Relaxed crystal structures

NaCe2N3 (Immm), relaxed in r2SCAN:
{"group": "Immm", "cell": {"a": 3.595, "b": 4.758, "c": 10.944}, "sites": [["Na", "2a", 0, 0, 0], ["Ce", "4i", 0, 0, 0.3407], ["N", "2d", 0.5, 0, 0.5], ["N", "4j", 0.5, 0, 0.2063]]}

Mg2TaN3 (Immm), relaxed in r2SCAN:
{"group": "Immm", "cell": {"a": 3.09, "b": 4.275, "c": 9.337}, "sites": [["Ta", "2a", 0, 0, 0], ["Mg", "4i", 0, 0, 0.3314], ["N", "2d", 0.5, 0, 0.5], ["N", "4j", 0.5, 0, 0.1536]]}

Mg2NbN3 (P-1), relaxed in r2SCAN:
{"group": "P-1", "cell": {"a": 5.356, "b": 5.362, "c": 5.363, "alpha": 99.7, "beta": 99.74, "gamma": 119.92}, "sites": [["Nb", "2i", 0.8433, 0.1798, 0.0295], ["Mg", "1e", 0.5, 0.5, 0], ["Mg", "1b", 0, 0, 0.5], ["Mg", "2i", 0.3464, 0.6721, 0.4996], ["N", "2i", 0.2311, 0.2357, 0.2399], ["N", "2i", 0.9235, 0.5747, 0.2328], ["N", "2i", 0.5824, 0.9278, 0.2355]]}

NaHf2N3 (Immm), relaxed in r2SCAN:
{"group": "Immm", "cell": {"a": 3.22, "b": 4.469, "c": 9.936}, "sites": [["Na", "2a", 0, 0, 0], ["Hf", "4i", 0, 0, 0.3372], ["N", "2d", 0.5, 0, 0.5], ["N", "4j", 0.5, 0, 0.1934]]}

NaZr2N3 (Immm), relaxed in r2SCAN:
{"group": "Immm", "cell": {"a": 3.259, "b": 4.512, "c": 10.039}, "sites": [["Na", "2a", 0, 0, 0], ["Zr", "4i", 0, 0, 0.3371], ["N", "2d", 0.5, 0, 0.5], ["N", "4j", 0.5, 0, 0.1943]]}

NaZr2N3 (P-3m1), relaxed in r2SCAN:
{"group": "P-3m1", "cell": {"a": 3.278, "c": 8.338}, "sites": [["Na", "1a", 0, 0, 0], ["N", "2d", "1/3", "2/3", 0.2111], ["Zr", "2d", "1/3", "2/3", 0.6719], ["N", "1b", 0, 0, 0.5]]}

NaZr2N3 (Immm), relaxed in PBEsol:
{"group": "Immm", "cell": {"a": 3.241, "b": 4.482, "c": 9.982}, "sites": [["Na", "2a", 0, 0, 0], ["Zr", "4i", 0, 0, 0.3371], ["N", "2d", 0.5, 0, 0.5], ["N", "4j", 0.5, 0, 0.1938]]}

NaTi2N3 (P-3m1), relaxed in PBEsol:
{"group": "P-3m1", "cell": {"a": 3.008, "c": 8.001}, "sites": [["Na", "1a", 0, 0, 0], ["N", "2d", "1/3", "2/3", 0.2188], ["Ti", "2d", "1/3", "2/3", 0.6638], ["N", "1b", 0, 0, 0.5]]}

KTi2N3 (P-3m1), relaxed in PBEsol:
{"group": "P-3m1", "cell": {"a": 3.029, "c": 8.667}, "sites": [["K", "1a", 0, 0, 0], ["N", "2d", "1/3", "2/3", 0.2415], ["Ti", "2d", "1/3", "2/3", 0.6508], ["N", "1b", 0, 0, 0.5]]}

RbTi2N3 (P-3m1), relaxed in PBEsol:
{"group": "P-3m1", "cell": {"a": 3.05, "c": 8.941}, "sites": [["Rb", "1a", 0, 0, 0], ["N", "2d", "1/3", "2/3", 0.2508], ["Ti", "2d", "1/3", "2/3", 0.6459], ["N", "1b", 0, 0, 0.5]]}
